Relaxed point defects in ZnGeTeO6 (P42nm)

Each is one defect in a periodic cell, named by the atoms that it adds and removes. Nearby atoms may have rearranged, and its site needn't be the most stable one. Unless it was free, the lattice is the bulk crystal's, which may come from another functional.

Te in place of one Zn atom (Ge10O60Te11Zn9, charge +2), loosely relaxed in r2SCAN:
90
Lattice="4.5714 0 -8.9619 9.1428 4.5714 0 4.5714 -9.1428 0" pbc="T T T"
Zn 9.146 -0.02 -8.958
Te 6.904 -2.347 -7.47
Te 11.429 -2.28 -7.487
Te 15.965 -2.215 -7.487
O 8.227 -8.211 -7.354
Te 11.48 -6.827 -7.446
O 10.081 -5.506 -7.399
O 14.627 -5.494 -7.432
O 8.253 -3.689 -7.417
O 12.809 -3.641 -7.434
O 10.051 -0.92 -7.392
O 14.616 -0.876 -7.419
O 8.233 0.921 -7.397
O 12.781 0.934 -7.392
Te 11.38 2.251 -7.442
O 5.49 -0.934 -7.348
O 7.803 -5.922 -6.094
O 12.386 -5.903 -6.065
Ge 13.729 -4.542 -6.073
O 5.922 -3.219 -6.085
O 10.512 -3.221 -6.092
O 15.086 -3.204 -6.113
O 7.775 -1.364 -6.083
O 12.36 -1.348 -6.091
O 5.933 1.345 -6.09
O 12.348 3.227 -6.091
Ge 9.177 -4.577 -6.009
Ge 9.129 -0.021 -6.001
Ge 13.694 0.009 -6.005
O 10.475 1.344 -6.047
Ge 4.572 -0.004 -5.91
O 12.878 -3.691 -4.582
O 10.016 3.736 -4.587
O 8.284 -8.302 -4.483
Zn 6.862 -6.845 -4.509
O 5.42 -5.424 -4.535
O 10.011 -5.415 -4.522
O 8.319 -3.717 -4.534
Zn 6.861 -2.308 -4.481
Zn 11.419 -2.258 -4.504
O 5.41 -0.87 -4.482
O 9.973 -0.85 -4.51
O 8.277 0.846 -4.524
O 12.871 0.85 -4.511
Zn 6.851 2.281 -4.49
Zn 11.449 2.282 -4.477
Te 13.723 -4.564 -3.123
Te 4.59 -4.584 -3.011
Te 9.163 -4.554 -3.014
Te 4.56 -0.016 -2.966
Te 9.121 0.011 -3.008
O 5.949 -7.785 -2.935
O 7.8 -5.93 -2.948
O 12.356 -5.917 -2.934
O 5.944 -3.214 -2.914
O 10.538 -3.198 -2.92
O 3.186 -1.372 -2.895
O 7.765 -1.359 -2.914
O 12.357 -1.374 -2.92
O 5.922 1.357 -2.932
O 10.499 1.375 -2.916
O 12.796 -3.626 -1.656
O 10.077 3.636 -1.657
Ge 6.912 -6.818 -1.574
O 5.522 -5.526 -1.615
O 10.085 -5.501 -1.611
O 3.659 -3.674 -1.591
O 8.227 -3.634 -1.614
O 5.493 -0.941 -1.582
O 10.055 -0.899 -1.592
O 3.636 0.935 -1.583
O 8.198 0.96 -1.61
Ge 6.811 2.258 -1.569
Ge 2.332 -2.358 -1.533
Ge 6.861 -2.288 -1.533
Ge 11.381 -2.217 -1.547
O 6.045 -7.684 -0.041
O 3.158 -6.016 -0.048
O 7.712 -6.01 -0.041
Zn 4.634 -4.597 -0.022
Zn 9.143 -4.554 -0.041
Te 13.718 -4.571 -0.019
O 6.02 -3.135 -0.043
O 10.615 -3.129 -0.046
O 3.105 -1.439 -0.033
O 7.697 -1.43 -0.043
Zn 9.087 0.029 -0.018
O 6.006 1.437 -0.038
O 10.562 1.45 -0.034
O 7.673 3.112 -0.039

Te in place of one Zn atom (Ge10O60Te11Zn9, charge +3, atomic moments summing to 0.9 μB), loosely relaxed in r2SCAN:
90
Lattice="4.5714 0 -8.9619 9.1428 4.5714 0 4.5714 -9.1428 0" pbc="T T T"
Te 6.925 -2.367 -7.485
Te 11.429 -2.279 -7.488
Te 15.943 -2.196 -7.505
O 8.25 -8.237 -7.438
Te 11.475 -6.842 -7.428
O 10.086 -5.522 -7.402
O 14.628 -5.491 -7.436
O 8.259 -3.707 -7.409
O 12.811 -3.647 -7.43
O 5.464 -0.91 -7.432
O 10.05 -0.914 -7.392
O 14.61 -0.857 -7.416
O 8.233 0.919 -7.408
O 12.779 0.953 -7.392
Te 11.386 2.266 -7.424
O 7.821 -5.958 -6.111
O 12.387 -5.911 -6.062
Ge 13.729 -4.543 -6.07
O 5.907 -3.187 -6.097
O 10.514 -3.222 -6.092
O 15.114 -3.221 -6.128
O 7.747 -1.349 -6.098
O 12.36 -1.345 -6.092
O 5.924 1.326 -6.085
O 12.353 3.242 -6.081
Ge 9.189 -4.586 -6.008
Ge 9.131 -0.018 -6.004
Ge 13.686 0.017 -6.005
O 10.475 1.353 -6.045
Ge 4.57 -0.005 -5.913
O 12.884 -3.685 -4.573
O 10.017 3.733 -4.575
O 8.279 -8.304 -4.492
Zn 6.866 -6.842 -4.52
O 5.426 -5.423 -4.545
O 10.018 -5.417 -4.52
O 8.323 -3.723 -4.538
Zn 6.865 -2.31 -4.483
Zn 11.414 -2.252 -4.503
O 5.401 -0.879 -4.489
O 9.97 -0.84 -4.507
O 12.867 0.842 -4.503
O 8.274 0.852 -4.53
Zn 6.848 2.28 -4.489
Zn 11.45 2.274 -4.465
Te 13.723 -4.563 -3.119
O 7.804 -5.936 -2.955
Te 4.601 -4.597 -3.011
Te 9.165 -4.555 -3.013
Te 4.556 -0.016 -2.969
Te 9.11 0.024 -3.008
O 5.947 -7.796 -2.936
O 12.36 -5.904 -2.932
O 5.946 -3.218 -2.914
O 10.564 -3.21 -2.907
O 3.157 -1.358 -2.879
O 7.763 -1.356 -2.916
O 12.374 -1.406 -2.909
O 5.917 1.361 -2.938
O 10.481 1.408 -2.899
Ge 6.913 -6.829 -1.594
O 5.529 -5.542 -1.614
O 10.085 -5.501 -1.603
O 3.666 -3.693 -1.595
O 12.82 -3.651 -1.566
O 8.23 -3.638 -1.614
O 5.49 -0.937 -1.586
O 10.047 -0.879 -1.596
O 3.637 0.936 -1.578
O 8.188 0.976 -1.61
Ge 6.811 2.269 -1.585
O 10.051 3.661 -1.563
Ge 2.355 -2.382 -1.518
Ge 6.862 -2.288 -1.533
Ge 11.357 -2.193 -1.537
O 3.148 -6 -0.052
O 5.995 -7.741 -0.035
O 7.676 -6.051 -0.043
Zn 4.65 -4.602 -0.022
Zn 9.123 -4.563 -0.039
Te 13.718 -4.571 -0.018
O 6.022 -3.136 -0.043
O 10.592 -3.116 -0.05
O 3.129 -1.453 -0.034
O 7.694 -1.427 -0.043
Zn 4.599 -0.01 -0.002
Zn 9.066 0.041 -0.019
O 10.573 1.433 -0.035
O 6.044 1.48 -0.04
O 7.725 3.17 -0.034

Te in place of one Ge atom (Ge9O60Te11Zn10, charge +2), loosely relaxed in r2SCAN:
90
Lattice="4.5714 0 -8.9619 9.1428 4.5714 0 4.5714 -9.1428 0" pbc="T T T"
Zn 9.135 -0.023 -8.937
Te 11.48 -6.823 -7.521
Te 6.905 -2.35 -7.486
Te 11.434 -2.29 -7.48
Te 15.954 -2.217 -7.497
Te 11.38 2.257 -7.518
O 8.236 -8.228 -7.432
O 10.076 -5.521 -7.4
O 14.645 -5.484 -7.405
O 8.247 -3.696 -7.394
O 12.819 -3.647 -7.401
O 5.483 -0.913 -7.428
O 10.049 -0.929 -7.384
O 14.616 -0.868 -7.396
O 8.213 0.914 -7.389
O 12.779 0.947 -7.397
O 7.815 -5.958 -6.094
O 12.372 -5.928 -6.091
O 5.901 -3.182 -6.087
O 10.515 -3.233 -6.085
O 15.109 -3.216 -6.099
O 7.753 -1.353 -6.089
O 12.355 -1.345 -6.085
O 5.936 1.352 -6.064
O 10.486 1.362 -6.088
O 12.351 3.223 -6.062
Ge 9.187 -4.595 -6.006
Ge 13.724 -4.554 -6.02
Te 4.573 0.002 -6.015
Ge 9.139 -0.016 -6
Ge 13.675 0.024 -6.004
O 8.288 -8.285 -4.504
Zn 6.809 -6.788 -4.497
O 5.398 -5.383 -4.529
O 10.011 -5.448 -4.52
O 8.321 -3.758 -4.532
O 12.882 -3.716 -4.531
Zn 6.909 -2.353 -4.485
Zn 11.433 -2.283 -4.495
O 5.428 -0.861 -4.503
O 9.981 -0.854 -4.518
O 8.288 0.836 -4.521
O 12.852 0.881 -4.519
Zn 11.366 2.245 -4.471
Zn 6.923 2.321 -4.477
O 10.002 3.735 -4.535
Te 4.556 -4.551 -3
Te 9.165 -4.585 -3.002
Te 13.728 -4.559 -3.017
Te 9.132 -0.014 -2.995
O 5.963 -7.774 -2.937
O 7.796 -5.957 -2.933
O 12.365 -5.934 -2.913
O 5.932 -3.19 -2.921
O 10.521 -3.21 -2.926
O 3.214 -1.359 -2.928
O 7.754 -1.37 -2.922
O 12.338 -1.349 -2.926
Te 4.573 -0.003 -2.908
O 5.928 1.355 -2.935
O 10.497 1.363 -2.904
Ge 6.851 -6.839 -1.551
O 5.503 -5.497 -1.619
O 10.091 -5.509 -1.602
O 8.223 -3.65 -1.615
O 3.64 -3.627 -1.591
O 12.799 -3.621 -1.619
O 5.507 -0.946 -1.565
O 10.06 -0.937 -1.596
O 3.628 0.933 -1.567
O 8.196 0.93 -1.608
O 10.093 3.649 -1.617
Ge 2.28 -2.292 -1.531
Ge 6.874 -2.308 -1.525
Ge 11.429 -2.275 -1.548
Ge 6.863 2.288 -1.543
O 7.726 -5.991 -0.069
Zn 13.717 -4.57 -0.09
O 5.988 1.426 -0.065
O 6.022 -7.691 -0.033
O 3.137 -6.001 -0.04
Zn 4.602 -4.588 -0.022
Zn 9.16 -4.548 -0.022
O 6.023 -3.147 -0.033
O 10.596 -3.123 -0.036
O 3.125 -1.448 -0.027
O 7.706 -1.442 -0.034
Zn 9.111 0.019 -0.021
O 10.573 1.44 -0.029
O 7.698 3.126 -0.028

Ge in place of one O atom (Ge11O59Te10Zn10, charge +2), loosely relaxed in r2SCAN:
90
Lattice="4.5714 0 -8.9619 9.1428 4.5714 0 4.5714 -9.1428 0" pbc="T T T"
Zn 8.373 0.164 -8.953
Zn 13.754 -4.56 -8.941
Zn 13.977 -0.076 -8.922
Te 11.406 -6.751 -7.462
Te 6.826 -2.317 -7.452
Te 16.025 -2.318 -7.469
O 10.112 -0.81 -7.535
O 8.253 -8.242 -7.422
O 10.021 -5.449 -7.423
O 8.191 -3.666 -7.395
O 12.786 -3.569 -7.412
Te 11.382 -2.312 -7.427
O 14.649 -0.987 -7.352
O 5.499 -0.92 -7.423
O 12.847 0.812 -7.416
Te 11.326 2.292 -7.375
O 14.546 -5.382 -7.312
O 8.316 1.094 -7.333
O 7.811 -5.943 -6.079
O 12.288 -5.816 -6.053
O 5.922 -3.22 -6.054
O 10.417 -3.19 -6.071
O 15.111 -3.204 -6.053
O 12.292 -1.359 -6.054
O 7.826 -1.313 -6.148
O 5.943 1.358 -6.117
O 12.374 3.214 -6.057
Ge 9.099 -4.58 -6.007
Ge 13.704 -4.492 -5.977
Ge 4.578 -0.002 -6.035
Ge 9.169 0.048 -5.966
Ge 13.683 -0.023 -6.011
O 10.485 1.318 -5.828
O 8.318 -8.262 -4.54
Zn 6.87 -6.817 -4.496
O 5.381 -5.44 -4.521
O 9.976 -5.418 -4.525
O 8.283 -3.708 -4.516
O 12.907 -3.651 -4.499
Zn 6.876 -2.253 -4.517
Zn 11.414 -2.297 -4.46
O 9.941 -0.918 -4.499
O 5.439 -0.828 -4.526
O 8.237 0.791 -4.476
O 12.85 0.843 -4.506
Zn 6.851 2.266 -4.544
O 10.034 3.786 -4.505
Zn 11.461 2.326 -4.42
O 12.425 -5.894 -3.048
Te 4.533 -4.592 -3.015
Te 9.143 -4.56 -3.021
Te 13.79 -4.511 -3.006
O 5.906 -3.219 -2.951
Te 9.135 -0.052 -2.997
Te 4.584 0.052 -3.045
O 6.001 -7.734 -2.9
O 7.745 -5.874 -2.923
O 10.527 -3.236 -2.902
O 7.748 -1.41 -2.9
O 12.321 -1.375 -2.902
O 3.254 -1.331 -2.869
O 5.979 1.394 -2.933
O 10.452 1.365 -2.884
Ge 6.962 2.508 -1.687
O 5.471 -5.474 -1.584
O 10.051 -5.519 -1.619
O 3.618 -3.64 -1.619
O 8.245 -3.647 -1.575
O 12.826 -3.629 -1.609
Ge 6.859 -2.447 -1.597
O 10.059 -0.98 -1.591
O 5.564 -0.905 -1.583
O 8.12 0.856 -1.569
O 3.714 1.055 -1.642
O 10.118 3.665 -1.606
Ge 6.838 -6.754 -1.53
Ge 2.261 -2.317 -1.542
Ge 11.449 -2.313 -1.516
Ge 6.513 0.207 -0.315
O 7.663 3.154 -0.187
O 7.612 -1.313 -0.082
O 6.123 -7.742 -0.03
O 3.123 -6.009 -0.03
O 7.689 -5.934 -0.035
Zn 4.509 -4.531 -0.02
O 10.606 -3.155 -0.036
O 6.032 -3.13 -0.046
O 3.148 -1.549 -0.042
O 10.567 1.456 -0.039
Zn 9.131 4.549 -0.028

Ge in place of one O atom (Ge11O59Te10Zn10, charge +4), loosely relaxed in r2SCAN:
90
Lattice="4.5714 0 -8.9619 9.1428 4.5714 0 4.5714 -9.1428 0" pbc="T T T"
Te 11.438 -6.711 -7.452
Te 6.824 -2.35 -7.453
Te 16.029 -2.299 -7.483
O 10.114 -0.875 -7.521
O 8.252 -8.252 -7.413
O 14.654 -5.525 -7.389
O 10.05 -5.427 -7.411
O 8.183 -3.693 -7.378
O 12.86 -3.643 -7.415
Te 11.45 -2.395 -7.419
O 14.628 -0.952 -7.369
O 5.526 -0.898 -7.434
O 12.777 0.874 -7.413
O 8.287 1.043 -7.41
Te 11.466 2.3 -7.361
O 7.807 -5.953 -6.081
O 12.382 -5.839 -6.056
O 5.879 -3.21 -6.055
O 10.449 -3.198 -6.063
O 15.119 -3.238 -6.09
O 12.327 -1.364 -6.084
O 7.811 -1.342 -6.143
O 5.968 1.398 -6.113
Ge 9.101 -4.583 -5.996
Ge 13.771 -4.54 -5.976
Ge 4.631 0.049 -6.015
Ge 9.111 0.026 -6.024
Ge 13.708 -0.035 -5.992
O 10.511 1.338 -6.021
O 12.43 3.215 -6.046
O 8.33 -8.253 -4.528
Zn 6.871 -6.832 -4.503
Zn 11.434 -6.844 -4.536
O 5.403 -5.426 -4.509
O 9.997 -5.408 -4.527
O 8.3 -3.693 -4.52
O 12.938 -3.671 -4.509
Zn 6.866 -2.259 -4.508
Zn 11.435 -2.266 -4.468
O 9.958 -0.851 -4.545
O 5.452 -0.804 -4.499
O 8.263 0.841 -4.525
O 12.832 0.831 -4.52
O 10.079 3.772 -4.501
Zn 11.469 2.313 -4.418
O 12.463 -5.906 -3.015
Te 4.538 -4.577 -3.012
Te 9.171 -4.539 -3.025
Te 13.808 -4.501 -3.001
Te 9.112 -0.021 -3.018
Te 4.575 0.06 -3.01
O 6.012 -7.719 -2.891
O 7.766 -5.842 -2.942
O 5.89 -3.174 -2.928
O 10.548 -3.215 -2.918
O 7.734 -1.373 -2.905
O 12.353 -1.39 -2.907
O 5.987 1.382 -2.93
O 10.435 1.395 -2.908
O 3.258 -1.329 -2.846
Ge 6.966 2.429 -1.723
Ge 6.856 -6.679 -1.561
O 10.106 -5.524 -1.628
O 5.48 -5.444 -1.581
O 3.594 -3.663 -1.622
O 12.809 -3.666 -1.59
O 8.271 -3.622 -1.579
Ge 6.881 -2.413 -1.587
O 10.054 -0.951 -1.628
O 8.119 0.907 -1.553
O 3.732 1.1 -1.624
O 10.132 3.679 -1.562
Ge 2.252 -2.355 -1.535
Ge 11.453 -2.296 -1.528
O 5.549 -0.866 -1.493
Zn 3.139 0.185 -0.079
O 7.559 3.018 -0.06
O 6.109 -7.7 -0.036
O 3.129 -6.001 -0.038
O 7.7 -5.907 -0.038
Zn 9.233 -4.588 -0.017
Zn 13.655 -4.584 -0.014
Zn 4.512 -4.516 -0.015
O 6.081 -3.158 -0.039
O 10.609 -3.142 -0.041
O 3.207 -1.633 -0.034
O 7.576 -1.267 -0.03
Zn 9.336 -0.083 -0.007
Ge 6.228 0.093 -0.043
O 10.526 1.447 -0.029

Ge in place of one O atom (Ge11O59Te10Zn10, charge +6), loosely relaxed in r2SCAN:
90
Lattice="4.5714 0 -8.9619 9.1428 4.5714 0 4.5714 -9.1428 0" pbc="T T T"
O 7.747 -6.025 -8.954
Te 11.675 -6.785 -7.674
Te 15.793 -2.161 -7.58
Te 6.898 -2.349 -7.523
Te 11.528 -2.234 -7.528
Te 11.313 2.207 -7.535
O 14.511 -5.586 -7.417
O 8.328 -3.71 -7.427
O 12.902 -3.598 -7.389
O 5.52 -1.01 -7.418
O 10.042 -1.005 -7.406
O 14.512 -0.865 -7.433
O 12.795 0.996 -7.408
O 8.079 0.809 -7.34
O 9.994 -5.923 -7.131
O 8.758 -8.157 -7.009
O 15.216 -3.32 -6.182
O 7.643 -5.88 -6.092
O 12.324 -5.921 -6.102
O 5.976 -3.253 -6.103
O 10.722 -3.25 -6.082
O 7.824 -1.461 -6.094
O 12.353 -1.282 -6.098
O 10.43 1.273 -6.123
O 12.121 3.164 -6.068
Ge 13.743 -4.58 -6.012
Ge 9.241 -4.167 -5.959
Ge 4.482 -0.537 -6.019
Ge 9.192 -0.131 -5.977
Ge 13.638 0.102 -6.001
Ge 9.083 -6.89 -5.716
O 9.906 -5.583 -4.685
O 8.418 -8.163 -4.568
O 5.351 -5.355 -4.556
Zn 6.487 -6.88 -4.507
O 8.393 -3.669 -4.461
O 12.974 -3.668 -4.528
Zn 6.858 -2.305 -4.483
Zn 11.564 -2.223 -4.486
O 5.42 -0.854 -4.524
O 10.012 -0.933 -4.494
O 8.313 0.741 -4.539
O 12.867 0.942 -4.507
Zn 11.283 2.178 -4.472
O 9.936 3.667 -4.52
Zn 7.237 2.319 -4.431
O 7.749 -5.906 -3.033
Te 13.737 -4.575 -2.981
Te 4.572 -4.515 -3.006
O 10.6 -3.326 -2.973
O 3.194 -1.277 -2.975
Te 9.169 -0.076 -2.977
O 5.998 1.376 -3.011
O 6.015 -7.85 -2.935
O 12.309 -5.854 -2.88
Te 9.138 -4.579 -2.919
O 5.989 -3.222 -2.93
O 7.76 -1.377 -2.926
O 12.363 -1.326 -2.913
Te 4.612 0.023 -2.941
O 10.522 1.31 -2.893
Ge 6.874 -6.831 -1.635
O 10.038 -5.578 -1.596
O 5.493 -5.515 -1.628
O 3.686 -3.58 -1.606
O 8.26 -3.61 -1.581
O 12.877 -3.6 -1.567
Ge 2.305 -2.275 -1.561
Ge 11.485 -2.308 -1.595
O 5.513 -0.952 -1.597
O 10.08 -1.022 -1.582
O 8.232 0.95 -1.638
O 3.709 1.01 -1.593
O 10.071 3.61 -1.596
Ge 6.872 -2.296 -1.542
Ge 6.867 2.266 -1.538
O 7.724 -5.846 -0.165
O 6.11 -7.674 -0.085
Zn 4.59 -4.546 -0.08
O 10.681 -3.212 -0.077
O 7.726 -1.402 -0.086
Zn 9.09 0.111 -0.052
O 5.971 1.373 -0.094
O 10.653 1.372 -0.059
Zn 9.215 -4.516 -0.007
O 6.091 -3.189 -0.004
O 3.132 -1.444 -0.045
Zn 4.581 -0.096 -0.005
Zn 0.087 -0.027 -0.012
O 7.641 3.156 0.001

Ge in place of one O atom (Ge11O59Te10Zn10, charge -2), loosely relaxed in r2SCAN:
90
Lattice="4.5714 0 -8.9619 9.1428 4.5714 0 4.5714 -9.1428 0" pbc="T T T"
Zn 9.111 -4.544 -8.956
Zn 13.749 -4.391 -8.961
O 10.584 -3.123 -8.923
O 12.428 -1.571 -8.923
Zn 9.246 -0.665 -8.875
Zn 13.704 -0.028 -8.944
O 8.591 0.805 -7.607
O 8.2 -8.244 -7.468
Te 6.776 -2.293 -7.466
Te 16.026 -2.284 -7.49
O 5.444 -0.913 -7.468
Te 11.277 -6.838 -7.397
O 14.561 -5.487 -7.404
O 9.983 -5.382 -7.356
O 12.753 -3.761 -7.372
O 8.192 -3.595 -7.409
Te 11.524 -2.348 -7.411
O 14.714 -0.913 -7.4
Te 11.383 2.11 -7.421
O 10.296 -0.908 -7.294
O 12.916 0.813 -7.306
O 7.798 -1.299 -6.171
O 7.799 -5.91 -6.092
O 15.042 -3.195 -6.138
Ge 4.49 -0.045 -6.067
O 12.317 3.16 -6.14
Ge 13.722 -4.647 -5.994
Ge 9.099 -4.499 -6.002
O 5.968 -3.231 -6.039
O 10.486 -3.187 -6.039
O 12.489 -1.46 -6.019
Ge 13.784 -0.06 -5.979
Ge 9.206 0.03 -6.002
O 5.8 1.316 -5.997
O 12.381 -5.901 -5.89
O 10.494 1.333 -5.817
O 8.16 -8.385 -4.663
O 5.362 -0.94 -4.677
Zn 6.891 -6.867 -4.538
Zn 11.401 -6.85 -4.497
O 5.473 -5.382 -4.471
O 9.958 -5.357 -4.535
O 8.249 -3.667 -4.523
O 12.924 -3.657 -4.53
Zn 11.448 -2.276 -4.466
Zn 6.866 -2.199 -4.498
O 9.959 -0.906 -4.502
O 8.226 0.767 -4.522
O 12.876 0.845 -4.521
O 10.103 3.82 -4.498
Zn 11.47 2.335 -4.445
Te 4.568 -0.039 -3.09
O 5.924 -7.684 -2.968
O 7.789 -5.94 -2.967
O 12.464 -5.876 -3.033
Te 4.559 -4.494 -2.996
Te 9.111 -4.537 -3.025
Te 13.759 -4.495 -3.04
Te 9.116 -0.031 -3.008
O 5.889 -3.109 -2.898
O 10.463 -3.142 -2.939
O 7.781 -1.391 -2.908
O 12.371 -1.33 -2.918
O 10.446 1.339 -2.922
O 6.031 1.555 -2.892
O 3.153 -1.474 -2.848
O 12.73 -3.623 -1.677
Ge 7.038 2.421 -1.671
O 5.521 -5.362 -1.612
O 10.12 -5.372 -1.649
O 3.591 -3.655 -1.567
O 8.178 -3.624 -1.617
Ge 11.432 -2.249 -1.557
O 10.075 -0.925 -1.598
O 8.209 0.906 -1.589
O 10.067 3.687 -1.63
Ge 6.713 -6.789 -1.549
Ge 2.188 -2.329 -1.544
Ge 6.882 -2.287 -1.476
O 5.726 -0.902 -1.421
O 3.437 0.998 -1.391
Ge 4.661 1.903 -0.352
O 7.885 -5.949 -0.293
O 5.739 -7.507 -0.171
O 7.702 3.11 -0.168
O 3.144 -5.997 -0.053
Zn 13.671 -4.542 -0.083
O 10.605 -3.089 -0.066
O 3.006 -1.478 -0.05
O 10.515 1.42 -0.035

Ge in place of one O atom (Ge11O59Te10Zn10, charge -4), loosely relaxed in r2SCAN:
90
Lattice="4.5714 0 -8.9619 9.1428 4.5714 0 4.5714 -9.1428 0" pbc="T T T"
Zn 9.116 -4.57 -8.957
O 10.562 -3.157 -8.877
O 12.322 -1.477 -8.882
Zn 13.713 0.017 -8.905
Zn 9.217 -0.198 -8.847
O 8.194 -8.248 -7.493
Te 6.848 -2.27 -7.468
Te 15.993 -2.294 -7.514
O 5.581 -0.845 -7.461
Te 11.342 2.197 -7.475
Te 11.481 -6.772 -7.382
O 9.962 -5.416 -7.379
O 8.179 -3.637 -7.42
Te 11.43 -2.307 -7.405
O 14.656 -0.932 -7.416
O 14.474 -5.488 -7.332
O 12.679 -3.753 -7.349
O 10.169 -0.874 -7.285
O 8.237 0.78 -7.285
O 12.801 0.795 -7.31
O 15.012 -3.198 -6.154
O 12.31 3.176 -6.172
O 7.747 -5.931 -6.133
O 5.94 -3.254 -6.117
O 7.845 -1.437 -6.058
Ge 4.538 -0.039 -6.122
O 5.878 1.354 -6.082
Ge 9.108 -4.551 -6.028
Ge 13.656 -4.635 -5.973
O 10.44 -3.166 -6.028
O 12.417 -1.449 -6.012
Ge 13.723 -0.038 -6.005
Ge 9.13 0.021 -5.921
O 10.444 1.349 -5.895
O 12.367 -5.954 -5.766
O 5.357 -1.047 -4.81
O 8.22 -8.421 -4.682
O 9.924 -5.46 -4.66
Zn 6.879 -6.945 -4.602
O 5.408 -5.381 -4.533
O 8.294 -3.712 -4.516
O 12.871 -3.683 -4.532
Zn 6.875 -2.309 -4.485
Zn 11.412 -2.288 -4.452
O 9.959 -0.856 -4.463
O 12.829 0.856 -4.53
Zn 11.41 2.304 -4.495
O 10.119 3.855 -4.505
Zn 11.255 -6.912 -4.398
O 8.186 0.793 -4.413
Te 4.622 -0.166 -3.156
O 7.534 -5.886 -3.124
Te 13.773 -4.474 -3.05
O 5.774 -7.59 -3.041
O 12.516 -5.878 -3.034
Te 9.088 -4.663 -3.02
Te 4.556 -4.503 -3.023
Te 9.111 -0.038 -2.952
O 5.866 -3.127 -2.94
O 10.534 -3.086 -2.905
O 3.22 -1.485 -2.941
O 7.71 -1.327 -2.883
O 12.375 -1.316 -2.915
O 10.44 1.374 -2.896
O 6.003 1.777 -2.548
O 3.425 0.994 -1.886
Ge 6.716 -6.774 -1.664
O 10.184 3.734 -1.692
O 5.477 -5.369 -1.6
O 12.751 -3.67 -1.637
O 3.598 -3.639 -1.584
O 8.106 -3.541 -1.57
Ge 11.424 -2.266 -1.563
O 10.076 -0.895 -1.553
Ge 2.27 -2.295 -1.535
O 8.218 0.887 -1.54
Ge 7.352 2.552 -1.514
Ge 6.829 -2.286 -1.433
O 5.525 -1.069 -1.38
O 10.486 -5.673 -0.86
Ge 4.828 1.909 -0.884
O 8.033 -6.014 -0.607
O 5.946 -7.563 -0.201
Zn 4.695 -9.043 -0.071
O 3.132 -6.023 -0.073
O 10.555 -3.09 -0.063
Zn 9.075 -4.387 -0.01
O 3.115 -1.434 -0.044
O 10.584 1.449 -0.041
O 8.213 2.967 -0.011

Ge in place of one O atom (Ge11O59Te10Zn10, charge +3, atomic moments summing to 0.9 μB), loosely relaxed in r2SCAN:
90
Lattice="4.5714 0 -8.9619 9.1428 4.5714 0 4.5714 -9.1428 0" pbc="T T T"
Zn 13.881 -0.061 -8.957
Te 6.83 -2.348 -7.453
Te 16.03 -2.295 -7.479
O 10.119 -0.854 -7.532
O 8.253 -8.244 -7.416
Te 11.434 -6.712 -7.442
O 10.046 -5.428 -7.413
O 8.193 -3.688 -7.382
O 12.837 -3.617 -7.416
Te 11.437 -2.367 -7.428
O 14.644 -0.952 -7.376
O 5.535 -0.899 -7.437
O 12.822 0.856 -7.392
O 8.29 1.057 -7.397
Te 11.412 2.289 -7.372
O 14.619 -5.44 -7.34
O 7.826 -1.334 -6.15
O 7.818 -5.945 -6.078
O 10.443 -3.19 -6.069
O 15.114 -3.203 -6.072
O 12.323 -1.367 -6.076
O 5.956 1.39 -6.113
O 12.414 3.214 -6.059
O 12.353 -5.827 -6.043
Ge 9.108 -4.577 -5.994
Ge 13.758 -4.514 -5.974
O 5.91 -3.213 -6.047
Ge 4.612 0.028 -6.023
Ge 9.131 0.043 -6.004
Ge 13.704 -0.027 -6.005
O 10.487 1.329 -5.923
O 8.326 -8.26 -4.531
Zn 11.427 -6.859 -4.528
Zn 6.877 -6.826 -4.499
O 5.4 -5.432 -4.518
O 9.998 -5.41 -4.524
O 8.306 -3.696 -4.513
O 12.928 -3.664 -4.502
Zn 6.882 -2.252 -4.51
Zn 11.433 -2.27 -4.468
O 9.952 -0.878 -4.529
O 5.448 -0.818 -4.514
O 8.247 0.818 -4.507
O 12.847 0.836 -4.516
O 10.069 3.786 -4.496
Zn 11.465 2.315 -4.427
O 12.45 -5.905 -3.016
Te 4.544 -4.581 -3.017
Te 9.174 -4.546 -3.017
Te 13.8 -4.506 -2.998
Te 4.574 0.045 -3.023
Te 9.124 -0.029 -3.012
O 6.005 -7.72 -2.892
O 7.765 -5.849 -2.937
O 5.911 -3.202 -2.942
O 10.547 -3.217 -2.911
O 7.748 -1.39 -2.903
O 12.348 -1.383 -2.906
O 3.247 -1.334 -2.861
O 5.982 1.372 -2.928
O 10.454 1.382 -2.909
Ge 6.975 2.418 -1.7
Ge 6.853 -6.692 -1.558
O 5.48 -5.452 -1.583
O 10.097 -5.531 -1.626
O 3.611 -3.657 -1.625
O 8.271 -3.633 -1.573
O 12.818 -3.648 -1.594
Ge 6.879 -2.424 -1.592
O 10.061 -0.955 -1.611
O 8.153 0.898 -1.584
O 3.723 1.081 -1.634
O 10.14 3.678 -1.569
Ge 2.258 -2.355 -1.542
Ge 11.453 -2.292 -1.523
O 5.534 -0.922 -1.548
O 7.564 -1.272 -0.053
Ge 6.206 0.108 -0.115
Zn 3.164 0.193 -0.062
O 7.612 3.066 -0.118
O 6.112 -7.71 -0.031
O 3.14 -6.003 -0.036
O 7.695 -5.913 -0.036
Zn 9.235 -4.588 0
Zn 13.642 -4.605 -0.018
Zn 4.516 -4.516 -0.018
O 6.069 -3.156 -0.043
O 10.614 -3.141 -0.039
O 3.211 -1.627 -0.038
O 10.546 1.441 -0.034
